Relaxed surfaces of Hf2CAs (P63/mmc)

Miller indices refer to the conventional cell with roughly a = 3.4 Å, c = 12.4 Å. A slab's termination, or an adsorbate's site, needn't be the most stable one. Unless it was free, the lattice is the bulk crystal's, which may come from another functional.

A (10-10) slab (8 As, 8 C and 16 Hf atoms), relaxed in r2SCAN:
32
Lattice="3.4488 0 0 0 12.3003 0 0 0 27.9425" pbc="T T F"
As 1.724 3.075 7.316
Hf 0 1.395 8.667
Hf 0 4.755 8.667
C 1.724 0.196 9.593
C 1.724 5.954 9.593
As 0 3.075 10.62
Hf 0 7.22 10.552
Hf 0 11.231 10.552
As 1.724 9.225 11.147
Hf 1.724 1.296 11.65
Hf 1.724 4.854 11.65
C 0 0.027 12.487
C 0 6.123 12.487
Hf 1.724 7.365 13.427
Hf 1.724 11.085 13.427
As 1.724 3.075 13.653
As 0 9.225 14.29
Hf 0 1.215 14.515
Hf 0 4.935 14.515
C 1.724 6.177 15.456
C 1.724 12.273 15.456
Hf 0 7.447 16.293
Hf 0 11.004 16.293
As 0 3.075 16.796
As 1.724 9.225 17.323
Hf 1.724 1.07 17.39
Hf 1.724 5.081 17.39
C 0 6.346 18.35
C 0 12.104 18.35
Hf 1.724 7.545 19.275
Hf 1.724 10.905 19.275
As 0 9.225 20.626

A (10-11) slab (8 As, 8 C and 16 Hf atoms), relaxed in r2SCAN with the first 13 atoms held:
32
Lattice="3.4488 0 0 1.7244 12.6577 0 0 0 27.6261" pbc="T T F"
C 3.449 4.567 11.661
As 1.724 1.344 11.903
Hf 1.724 11.977 12.435
Hf 1.724 5.53 12.919
C 3.449 10.543 13.112
Hf 3.449 2.899 13.305
Hf 1.724 9.11 13.789
As 3.449 7.085 14.321
C 1.724 3.862 14.563
As 3.449 0.639 14.805
Hf 3.449 11.272 15.338
Hf 3.449 4.825 15.822
C 1.724 9.839 16.014
Hf 3.449 4.346 7.741
As 3.449 1.982 8.696
C 1.724 5.186 8.793
Hf 1.724 0.042 9.692
Hf 3.449 6.127 10.121
C 1.724 11.326 10.24
Hf 1.724 3.53 10.441
Hf 3.449 9.895 10.965
As 1.724 7.856 11.208
Hf 1.724 2.188 16.293
Hf 3.449 8.4 16.595
As 1.724 6.381 17.176
C 3.449 3.308 17.466
As 3.449 12.54 17.942
Hf 1.724 10.47 18.166
Hf 1.724 4.251 18.665
C 3.449 8.97 18.812
Hf 1.724 7.584 19.444
As 3.449 5.608 20.348

A (10-12) slab (8 As, 8 C and 16 Hf atoms), relaxed in r2SCAN:
32
Lattice="3.4488 0 0 0 13.6741 0 0 0 25.9284" pbc="T T F"
Hf 0 3.505 7.713
As 0 0.993 8.184
Hf 1.724 12.604 8.831
C 1.724 4.041 8.923
C 0 11.153 9.109
As 0 7.495 9.152
Hf 1.724 9.571 9.419
Hf 1.724 2.135 10.217
Hf 0 4.849 10.358
As 1.724 13.38 11.269
Hf 0 11.277 11.426
C 0 2.881 11.58
C 1.724 9.767 11.658
Hf 0 8.214 11.933
As 1.724 6.116 11.958
Hf 0 0.961 12.931
Hf 1.724 3.58 12.997
Hf 1.724 10.001 13.995
As 0 12.099 13.97
C 1.724 1.66 14.349
C 0 8.448 14.27
Hf 1.724 6.938 14.502
As 0 4.835 14.659
Hf 1.724 13.366 15.57
Hf 0 2.406 15.711
Hf 0 8.644 16.509
C 1.724 7.062 16.82
As 1.724 10.72 16.776
C 0 0.5 17.005
Hf 0 5.611 17.097
As 1.724 3.548 17.745
Hf 1.724 1.035 18.215

A (20-21) slab (14 As, 14 C and 28 Hf atoms), relaxed in r2SCAN with the first 25 atoms held:
56
Lattice="3.4488 0 0 1.7244 24.7813 0 0 0 27.3791" pbc="T T F"
Hf 1.724 12.835 11.503
C 3.449 5.385 11.602
Hf 3.449 22.717 11.7
Hf 1.724 16.492 11.947
As 1.724 2.213 12.22
C 3.449 11.491 12.343
As 1.724 20.769 12.467
Hf 1.724 6.489 12.739
Hf 3.449 0.264 12.986
C 3.449 17.596 13.084
Hf 1.724 10.147 13.183
Hf 3.449 3.921 13.43
As 1.724 14.423 13.702
C 3.449 23.701 13.826
As 3.449 8.198 13.949
Hf 1.724 18.7 14.221
Hf 3.449 12.475 14.468
C 1.724 5.025 14.567
Hf 1.724 22.357 14.665
Hf 3.449 16.132 14.912
As 3.449 1.853 15.185
C 1.724 11.131 15.308
As 3.449 20.409 15.432
Hf 3.449 6.129 15.704
Hf 3.449 24.685 15.951
As 1.724 15.205 7.525
Hf 3.449 4.68 7.747
Hf 3.449 13.331 8.644
C 1.724 5.647 8.693
As 3.449 2.456 8.992
Hf 3.449 16.75 9.082
C 1.724 11.999 9.391
Hf 3.449 6.75 9.89
C 1.724 17.873 10.126
Hf 1.724 0.618 10.187
Hf 3.449 10.629 10.256
Hf 1.724 4.208 10.524
As 1.724 8.623 10.741
As 3.449 14.79 10.773
C 1.724 24.067 10.856
Hf 3.449 18.964 11.303
Hf 3.449 9.772 16.049
C 1.724 17.37 16.03
Hf 1.724 3.661 16.327
C 1.724 23.289 16.788
As 1.724 7.829 16.858
As 3.449 14.041 16.886
Hf 3.449 18.422 17.095
Hf 1.724 12.009 17.366
C 3.449 4.765 17.502
Hf 3.449 21.936 17.517
C 3.449 10.587 18.186
Hf 1.724 5.88 18.569
As 1.724 20.026 18.612
Hf 1.724 9.286 18.973
As 3.449 7.42 20.088
